Orthorhombic Ca6HfSe5S3 from first principles

This crystal was built from Ca6HfS8 (Fm-3m; itself a constructed crystal) by replacing 62.5% of the S by Se in an ordered pattern.

How was it computed?
Structure relaxed by r2SCAN in the program VASP. Also run on that structure: G0W0@r2SCAN (VASP). Relaxed separately: PBEsol (VASP).

Computing times, on virtual CPUs of a shared Intel Xeon server
Method | k-points | One run
r2SCAN (VASP) | 4×4×4 | 3.5 min on 6 CPUs
PBEsol (VASP) | 4×4×4 | 3.4 min on 2 CPUs
LAK (VASP) | 4×4×4 | 10 min on 4 CPUs
r2SCAN0 (VASP) | 2×2×2 | 6.7 min on 8 CPUs
HSE06 (VASP) | 2×2×2 | 7.9 min on 16 CPUs
G0W0@r2SCAN (VASP) | 2×2×2 | 30 min on 16 CPUs
evGW0@r2SCAN (VASP) | 2×2×2 | 14 min on 16 CPUs
One run is the wall time to compute the 15-atom cell from scratch, at fixed geometry with those k-points, plus any analysis of its bands, orbitals and charges, which differs between methods. Semilocal runs correct the energies, forces and stresses of HSE06 (VASP) for a coarse k-mesh, and a single run's time leaves them out.

The G0W0@r2SCAN gap is rough, as its basis and k-mesh aren't fully converged. The formation energy's elemental references include the S8 molecule.

Where are the atoms?
{"space_group": "Fmm2 (No. 42)", "abc_angstrom": [11.535, 11.696, 11.631], "angles": [90, 90, 90], "sites": [["Se", "8b", 0.25, 0.25, 0.2509], ["S", "4a", 0, 0, 0.2231], ["Se", "4a", 0, 0, 0.7679], ["S", "8c", 0, 0.2201, 0.0005], ["Se", "8d", 0.2359, 0, 0.0004], ["Ca", "8b", 0.25, 0.25, 0.0009], ["Ca", "8d", 0.2467, 0, 0.2504], ["Ca", "8c", 0, 0.2471, 0.2501], ["Hf", "4a", 0, 0, 0.0025]]}

What does the calculation predict?
Property | r2SCAN | G0W0@r2SCAN | PBEsol
Band gap (eV) | 2.40 | 3.69 | 1.82
Formation energy (eV/atom) | −2.221 | n/a | −1.955
Volume per atom (Å³) | 26.15 | n/a | 25.29
Bulk modulus (GPa) | 49 | n/a | 49

In r2SCAN the gap is direct; the valence edge is mainly Se p and S p; the conduction edge is mainly Hf d and Ca d. The self-consistent evGW0@r2SCAN in the program VASP gives a band gap of 3.70 eV.

What is known of its stability?
At 0 K, PBEsol finds no imaginary vibration at the zone centre. Its r2SCAN energy of mixing from Ca6HfS8 and Ca6HfSe8 in the Fm-3m structure is +9 meV/atom.